Relaxed structures from a DFT study of gaseous Ir(thd)(CO)2; name: dicarbonyl(2,2,6,6-tetramethyl-3,5-heptanedionato)iridium

They can include metastable forms and fragments. An ion may have rearranged or come apart. Learned potentials proposed many of the starting structures.

The neutral form of Ir(thd)(CO)2 (13 C, 19 H, 1 Ir and 4 O atoms, singlet), relaxed in ωB97X-D3(BJ):
37
pbc="F F F"
Ir 2.008 2.084 0.327
C -1.516 -1.11 -2.565
C -0.46 0.001 -2.593
C -1.087 1.285 -3.169
C 0.723 -0.442 -3.475
C 0.101 0.342 -1.205
O 0.973 1.275 -1.227
C -0.327 -0.332 -0.052
C 0.143 -0.083 1.246
C -0.378 -0.87 2.457
C 0.828 -1.577 3.104
C -0.98 0.144 3.447
C -1.441 -1.913 2.091
O 1.022 0.792 1.551
H -1.873 -1.297 -3.59
H -2.389 -0.831 -1.955
H -1.106 -2.056 -2.178
H -0.345 2.094 -3.226
H -1.471 1.09 -4.183
H -1.927 1.628 -2.545
H 1.196 -1.352 -3.071
H 0.367 -0.664 -4.493
H 1.486 0.347 -3.534
H -1.076 -1.105 -0.173
H 1.597 -0.85 3.401
H 1.283 -2.299 2.406
H 0.501 -2.128 4.001
H -1.836 0.673 2.999
H -1.336 -0.38 4.349
H -0.232 0.891 3.749
H -1.767 -2.434 3.005
H -2.33 -1.45 1.636
H -1.048 -2.673 1.398
C 2.879 3.242 -0.818
O 3.406 3.951 -1.547
C 2.927 2.792 1.763
O 3.487 3.216 2.668

The cation of Ir(thd)(CO)2 (13 C, 19 H, 1 Ir and 4 O atoms, charge +1, doublet), relaxed in ωB97X-D3(BJ):
37
pbc="F F F"
Ir 1.889 2.108 -0.422
C -1.862 -1.604 -1.995
C -0.883 -0.505 -2.426
C -1.662 0.634 -3.115
C 0.158 -1.097 -3.398
C -0.122 0.1 -1.249
O 0.698 1.039 -1.602
C -0.306 -0.333 0.068
C 0.354 0.163 1.197
C 0.095 -0.375 2.602
C 1.43 -0.926 3.143
C -0.382 0.805 3.474
C -0.963 -1.486 2.624
O 1.237 1.11 1.17
H -2.376 -1.993 -2.886
H -2.634 -1.224 -1.309
H -1.347 -2.452 -1.517
H -0.986 1.419 -3.483
H -2.215 0.227 -3.974
H -2.392 1.09 -2.427
H 0.744 -1.896 -2.917
H -0.361 -1.534 -4.264
H 0.849 -0.325 -3.767
H -1.024 -1.127 0.228
H 2.2 -0.142 3.187
H 1.802 -1.753 2.518
H 1.277 -1.313 4.161
H -1.321 1.232 3.088
H -0.57 0.447 4.497
H 0.374 1.601 3.523
H -1.102 -1.824 3.661
H -1.939 -1.133 2.259
H -0.655 -2.361 2.032
C 2.488 3.05 -1.998
O 2.807 3.574 -2.943
C 3.028 3.12 0.765
O 3.675 3.685 1.494

The anion of Ir(thd)(CO)2 (13 C, 19 H, 1 Ir and 4 O atoms, charge -1, doublet), relaxed in ωB97X-D3(BJ):
37
pbc="F F F"
Ir -2.45 -0.411 1.409
C -0.612 3.552 -0.713
C 0.309 2.631 0.112
C 0.379 3.162 1.559
C 1.717 2.669 -0.496
C -0.294 1.224 0.137
O -1.535 1.217 0.646
C 0.373 0.079 -0.308
C -0.13 -1.225 -0.298
C 0.641 -2.445 -0.806
C 2.023 -2.09 -1.368
C 0.819 -3.438 0.361
C -0.186 -3.125 -1.916
O -1.344 -1.554 0.169
H -1.635 3.52 -0.31
H -0.251 4.596 -0.691
H -0.65 3.218 -1.763
H 0.742 4.206 1.583
H -0.618 3.122 2.023
H 1.06 2.542 2.165
H 1.716 2.305 -1.536
H 2.098 3.705 -0.499
H 2.424 2.051 0.081
H 1.382 0.215 -0.692
H 2.665 -1.63 -0.601
H 1.945 -1.388 -2.214
H 2.528 -3.003 -1.73
H 1.438 -2.991 1.156
H 1.307 -4.37 0.02
H -0.16 -3.689 0.795
H 0.299 -4.057 -2.259
H -0.298 -2.451 -2.782
H -1.193 -3.365 -1.543
C -3.257 -1.918 2.077
O -3.743 -2.876 2.508
C -3.448 0.665 2.511
O -4.061 1.348 3.215
